Relaxed point defects in In3Ga5O12 (Ia-3d)

Each is one defect in a periodic cell, named by the atoms that it adds and removes. Nearby atoms may have rearranged, and its site needn't be the most stable one. Unless it was free, the lattice is the bulk crystal's, which may come from another functional.

One interstitial O atom (Ga20In12O49, charge -2), loosely relaxed in r2SCAN:
81
Lattice="6.0544 6.0544 -6.0544 6.0544 6.0544 6.0544 6.0544 -6.0544 -6.0544" pbc="T T T"
O 11.973 0.368 -10.384
Ga 9.124 -2.969 -9.101
Ga 10.624 0.223 -9.074
O 10.946 2.183 -9.106
Ga 9.142 2.993 -9.014
O 13.377 2.417 -8.732
O 9.137 0.956 -8.157
Ga 11.946 3.038 -7.67
O 8.219 3.242 -7.204
O 7.776 -0.446 -6.543
O 6.73 -4.231 -6.412
O 12.797 4.222 -6.415
O 11.417 1.836 -6.346
Ga 9.277 4.532 -6.315
Ga 12.116 0.054 -6.087
In 15.158 4.547 -6.074
Ga 9.117 -1.534 -6.031
Ga 5.998 -0.077 -5.992
In 8.982 1.481 -6.019
O 6.684 1.718 -5.645
O 7.956 5.67 -5.613
O 13.992 6.329 -5.426
O 10.303 -0.327 -5.335
O 8.413 -2.765 -4.859
O 14.494 2.752 -4.879
O 9.784 3.362 -4.929
In 6.112 -3.16 -4.603
In 12.113 3.045 -4.625
Ga 6.05 3.052 -4.568
O 12.452 0.745 -4.262
O 11.864 5.381 -4.214
O 6.234 -0.883 -4.105
O 8.739 1.18 -3.761
O 15.524 4.912 -3.741
O 9.372 7.218 -3.728
O 7.257 3.755 -3.385
O 13.355 8.357 -3.351
O 4.875 2.381 -3.326
Ga 7.545 -0.062 -3.071
In 10.605 0.013 -3.064
Ga 9.076 3.044 -3.109
Ga 10.607 6.049 -3.059
In 7.583 6.03 -3.041
In 13.616 5.985 -3.023
Ga 9.104 9.068 -3.023
In 4.514 0.054 -2.943
O 10.904 2.348 -2.778
O 13.322 3.712 -2.745
O 8.832 -1.178 -2.39
O 2.722 1.216 -2.385
O 9.409 4.846 -2.365
O 4.405 -1.852 -1.898
O 6.382 0.688 -1.882
O 5.728 5.406 -1.826
O 11.796 6.704 -1.811
Ga 12.093 3.033 -1.561
In 6.079 3.081 -1.531
In 12.121 8.979 -1.544
O 8.361 2.707 -1.306
O 3.715 3.322 -1.19
O 9.801 8.757 -1.222
O 10.309 0.318 -0.72
O 7.911 6.388 -0.744
O 4.272 0.015 -0.415
O 11.38 4.175 -0.321
Ga 9.068 1.523 -0.093
Ga 12.181 12.002 -0.091
Ga 6.12 0.052 -0.015
In 2.947 1.527 0.018
In 9.05 4.549 -0.008
Ga 9.091 7.579 -0.024
O 11.429 10.197 0.186
O 5.614 1.948 0.252
O 6.806 4.329 0.308
O 10.254 6.356 0.704
O 9.605 2.791 1.084
Ga 6.179 3.099 1.512
O 8.769 4.84 2.324
O 4.887 3.657 2.694
Ga 7.585 6.061 2.969
O 6.332 5.384 4.116

One interstitial O atom (Ga20In12O49), loosely relaxed in r2SCAN:
81
Lattice="6.0544 6.0544 -6.0544 6.0544 6.0544 6.0544 6.0544 -6.0544 -6.0544" pbc="T T T"
O 11.811 0.683 -10.292
Ga 10.583 -0.008 -9.128
Ga 9.11 2.996 -9.075
O 13.318 2.329 -8.803
O 9.402 1.185 -8.392
Ga 12.131 2.99 -7.579
O 8.42 3.299 -7.217
O 7.924 -0.272 -6.691
O 6.752 -4.23 -6.363
O 11.465 1.799 -6.354
O 12.777 4.249 -6.401
In 15.133 4.534 -6.052
Ga 9.122 -1.493 -6.027
In 9.119 1.507 -6.03
Ga 9.108 4.528 -6.043
O 6.709 1.828 -5.749
O 7.89 5.735 -5.389
O 13.925 6.372 -5.38
O 10.375 -0.322 -5.316
O 8.401 -2.702 -4.854
O 14.424 2.78 -4.876
O 9.827 3.337 -4.83
In 12.084 3.224 -4.572
In 6.06 -3.024 -4.546
Ga 6.027 3.023 -4.546
O 6.328 -0.677 -4.218
O 11.799 5.412 -4.244
O 8.749 1.19 -3.759
O 12.174 1.255 -3.73
O 15.407 4.867 -3.722
O 9.397 7.248 -3.741
O 7.252 3.718 -3.372
O 4.827 2.347 -3.34
O 13.306 8.398 -3.326
In 7.584 6.037 -3.08
In 4.542 -0.002 -3.036
Ga 7.548 0.003 -3.043
Ga 9.045 3.021 -3.012
Ga 15.097 3.038 -3.028
Ga 10.591 6.062 -3.017
In 13.623 6.078 -3.02
Ga 9.081 9.068 -3.025
In 10.524 0.009 -2.941
O 4.887 -2.391 -2.728
O 13.26 3.767 -2.709
O 10.715 2.336 -2.451
O 9.408 4.838 -2.366
O 8.75 -1.195 -2.34
O 2.728 1.206 -2.309
O 6.345 0.706 -1.851
O 5.716 5.305 -1.897
O 11.815 6.729 -1.829
In 6.036 3.009 -1.531
Ga 12.083 3.026 -1.502
In 12.088 9.049 -1.503
O 8.307 2.703 -1.203
O 3.693 3.353 -1.203
O 9.739 8.755 -1.189
O 7.903 6.332 -0.87
O 4.228 -0.315 -0.697
O 10.261 0.26 -0.657
O 11.441 4.243 -0.279
Ga 6.063 5.999 -0.145
Ga 6.053 0.037 -0.025
In 3.028 1.525 -0.003
Ga 9.07 1.515 -0.037
In 9.089 4.525 -0.037
Ga 12.099 6.061 0.009
Ga 8.98 7.548 0.008
Ga 12.106 12.102 0
O 5.342 1.843 0.3
O 6.749 4.189 0.259
O 11.414 10.277 0.302
O 10.217 6.353 0.679
O 9.766 2.712 1.167
O 7.042 6.508 1.45
Ga 6.058 3.036 1.508
O 8.848 4.802 2.421
O 4.856 3.705 2.733
Ga 7.644 5.968 3.154
O 6.335 5.323 4.214

One interstitial O atom (Ga20In12O49, charge +2), loosely relaxed in r2SCAN:
81
Lattice="6.0544 6.0544 -6.0544 6.0544 6.0544 6.0544 6.0544 -6.0544 -6.0544" pbc="T T T"
O 11.779 0.661 -10.285
Ga 10.541 -0.069 -9.161
Ga 9.085 2.993 -9.075
Ga 15.073 3.016 -9.046
Ga 9.094 -3.008 -8.909
O 13.267 2.315 -8.733
O 9.326 1.115 -8.475
Ga 12.08 2.962 -7.494
O 8.354 3.302 -7.259
O 7.946 -0.296 -6.662
O 11.254 1.745 -6.365
O 6.743 -4.243 -6.346
O 12.816 4.149 -6.25
Ga 9.019 4.544 -6.095
In 15.146 4.594 -6.092
Ga 6.085 -0.059 -6.026
In 9.043 1.506 -6.029
Ga 9.119 -1.502 -5.933
O 6.722 1.798 -5.704
O 7.862 5.749 -5.379
O 13.92 6.353 -5.356
O 10.377 -0.364 -5.18
O 13.236 1.95 -4.881
O 8.379 -2.736 -4.812
O 9.637 3.364 -4.831
In 6.038 -3.049 -4.513
Ga 6.011 3.018 -4.534
In 11.716 3.411 -4.468
O 6.336 -0.73 -4.193
O 11.751 5.5 -4.2
O 15.437 4.727 -3.847
O 8.749 1.182 -3.704
O 9.328 7.235 -3.655
O 4.808 2.302 -3.332
O 7.205 3.705 -3.309
O 13.291 8.395 -3.345
In 7.527 6.006 -3.058
In 4.564 -0.048 -2.986
Ga 7.536 -0.01 -3.023
In 10.506 -0.038 -2.954
Ga 9.007 2.987 -2.985
In 13.595 6.076 -3.03
Ga 10.549 6.093 -2.945
O 10.944 2.265 -2.771
O 4.851 -2.392 -2.668
O 13.309 3.758 -2.741
O 8.724 -1.204 -2.299
O 9.426 4.787 -2.339
O 2.735 1.212 -2.152
O 5.66 5.305 -1.871
O 6.347 0.685 -1.817
O 11.797 6.749 -1.781
In 6.033 3.003 -1.497
Ga 12.138 2.983 -1.528
In 12.135 9.03 -1.501
O 8.364 2.689 -1.179
O 3.744 3.394 -1.125
O 9.667 8.831 -1.109
O 7.865 6.292 -0.805
O 4.254 -0.375 -0.654
O 10.262 0.322 -0.679
O 11.468 4.175 -0.317
Ga 9.183 7.391 -0.185
Ga 5.996 5.984 -0.124
Ga 6.056 0.036 -0.009
Ga 12.095 0.012 0.002
Ga 9.065 1.512 0.036
In 9.08 4.476 -0.007
In 3.035 1.508 0.08
O 11.46 10.265 0.248
O 5.328 1.834 0.32
O 6.734 4.22 0.322
O 10.289 6.235 0.636
O 9.763 2.733 1.203
O 8.54 8.263 1.411
Ga 6.01 3.038 1.537
O 6.741 6.709 1.683
O 8.825 4.858 2.418
O 4.824 3.636 2.812
Ga 7.68 6.02 3.197
O 6.278 5.436 4.143

One interstitial O atom (Ga20In12O49, charge -1, atomic moments summing to 0.9 μB), loosely relaxed in r2SCAN:
81
Lattice="6.0544 6.0544 -6.0544 6.0544 6.0544 6.0544 6.0544 -6.0544 -6.0544" pbc="T T T"
O 11.826 0.612 -10.34
Ga 10.581 0.06 -9.105
O 10.896 2.76 -9.08
O 13.369 2.386 -8.742
O 9.217 1.037 -8.364
Ga 12.043 3.101 -7.615
O 8.344 3.292 -7.286
O 7.853 -0.388 -6.668
O 6.768 -4.244 -6.406
O 11.443 1.844 -6.374
O 12.894 4.188 -6.327
Ga 9.137 4.522 -6.159
Ga 9.136 -1.525 -6.061
Ga 12.132 0.041 -6.1
In 9.05 1.495 -6.083
In 15.147 4.516 -6.05
Ga 12.155 6.053 -6.036
O 6.728 1.783 -5.738
O 10.312 -0.302 -5.383
O 7.851 5.675 -5.444
O 13.963 6.322 -5.368
O 8.436 -2.742 -4.871
O 9.745 3.293 -4.913
O 14.507 2.662 -4.847
In 6.178 -3.092 -4.602
Ga 6.063 3.046 -4.583
In 12.144 2.988 -4.582
O 12.47 0.697 -4.251
O 6.331 -0.799 -4.195
O 11.867 5.306 -4.175
O 8.745 1.151 -3.765
O 15.496 4.819 -3.747
O 9.381 7.223 -3.705
O 4.889 2.336 -3.359
O 7.24 3.761 -3.392
O 13.248 8.382 -3.325
In 10.601 -0.012 -3.065
In 4.549 0.089 -3.147
Ga 9.062 3.004 -3.109
In 7.562 6.039 -3.076
Ga 10.599 6.015 -3.057
Ga 7.552 -0.038 -3.026
Ga 3.059 3.01 -3.031
In 13.604 5.957 -3.025
Ga 9.103 9.069 -3.013
O 10.907 2.312 -2.773
O 13.339 3.654 -2.719
O 9.403 4.807 -2.36
O 8.795 -1.198 -2.345
O 2.774 1.151 -2.321
O 5.742 5.405 -1.86
O 4.651 -1.564 -1.769
O 6.343 0.664 -1.843
O 11.79 6.681 -1.819
Ga 12.087 2.997 -1.551
In 6.08 3.015 -1.538
In 12.104 9.023 -1.538
O 8.316 2.644 -1.351
O 3.743 3.319 -1.209
O 9.816 8.749 -1.219
O 10.287 0.307 -0.723
O 7.924 6.356 -0.749
O 11.406 4.161 -0.31
O 4.226 -0.112 -0.184
Ga 9.01 1.48 -0.123
In 9.051 4.523 -0.063
In 2.986 1.528 0.023
Ga 12.106 5.989 0.001
Ga 9.101 7.553 -0.04
O 11.406 10.241 0.235
O 5.524 1.904 0.268
O 6.78 4.287 0.273
O 10.293 6.346 0.673
O 9.486 2.756 1.043
Ga 6.1 3.098 1.49
O 8.806 4.834 2.324
O 4.853 3.727 2.684
Ga 9.017 2.971 2.953
Ga 7.602 6.03 3.008
O 6.35 5.368 4.165
Ga 6.058 6.007 6.006

One interstitial O atom (Ga20In12O49, charge +1, atomic moments summing to 0.9 μB), loosely relaxed in r2SCAN:
81
Lattice="6.0544 6.0544 -6.0544 6.0544 6.0544 6.0544 6.0544 -6.0544 -6.0544" pbc="T T T"
Ga 12.089 -0.015 -12.081
O 11.78 0.675 -10.26
Ga 10.568 -0.007 -9.065
Ga 9.08 3.004 -9.052
Ga 15.095 3.016 -9.081
Ga 9.095 -2.991 -8.902
O 13.291 2.301 -8.728
O 9.368 1.186 -8.364
Ga 12.108 2.984 -7.512
O 8.357 3.302 -7.231
O 7.851 -0.322 -6.73
O 6.743 -4.259 -6.351
O 11.373 1.796 -6.303
O 12.825 4.205 -6.313
Ga 9.029 4.536 -6.066
In 15.148 4.591 -6.106
Ga 9.025 -1.521 -5.987
In 9.047 1.483 -6.043
O 6.699 1.817 -5.718
O 10.24 -0.323 -5.342
O 7.85 5.722 -5.333
O 13.945 6.345 -5.35
O 13.553 2.059 -5.012
O 8.321 -2.728 -4.81
O 9.699 3.339 -4.844
In 6.031 -3.05 -4.508
Ga 6.007 3.013 -4.507
In 11.822 3.244 -4.499
O 6.317 -0.696 -4.204
O 12.382 0.41 -4.203
O 11.778 5.404 -4.214
O 8.75 1.181 -3.707
O 15.413 4.842 -3.676
O 9.355 7.238 -3.708
O 7.231 3.702 -3.316
O 13.291 8.368 -3.319
O 4.853 2.339 -3.242
In 4.527 -0.024 -2.986
Ga 7.54 -0.015 -3.026
In 10.561 -0.04 -3.006
Ga 9.041 2.99 -2.997
In 7.542 5.995 -3.029
Ga 10.565 6.063 -3.003
In 13.616 6.057 -3.002
O 4.859 -2.376 -2.667
O 10.912 2.296 -2.739
O 13.295 3.697 -2.744
O 9.421 4.799 -2.36
O 8.753 -1.2 -2.323
O 2.695 1.185 -2.315
O 6.353 0.664 -1.809
O 5.691 5.315 -1.821
O 11.765 6.751 -1.805
In 6.062 2.997 -1.478
Ga 12.119 2.986 -1.514
In 12.105 9.066 -1.494
O 8.385 2.69 -1.179
O 9.718 8.789 -1.203
O 3.685 3.309 -1.087
O 7.882 6.234 -0.793
O 4.208 -0.332 -0.661
O 10.277 0.315 -0.7
O 11.427 4.179 -0.303
Ga 9.13 7.426 -0.197
Ga 6.058 0.007 -0.002
Ga 9.082 1.502 0.028
In 9.08 4.476 0.012
Ga 6.016 5.992 -0.031
Ga 12.086 6.021 0.015
In 3.002 1.488 0.054
O 5.351 1.803 0.33
O 6.735 4.173 0.303
O 11.353 10.262 0.34
O 10.247 6.295 0.669
O 9.767 2.702 1.225
O 8.767 8.72 1.275
Ga 6.033 3.007 1.536
O 8.799 4.828 2.384
O 4.827 3.696 2.736
Ga 7.579 5.982 3.101
O 6.348 5.309 4.277
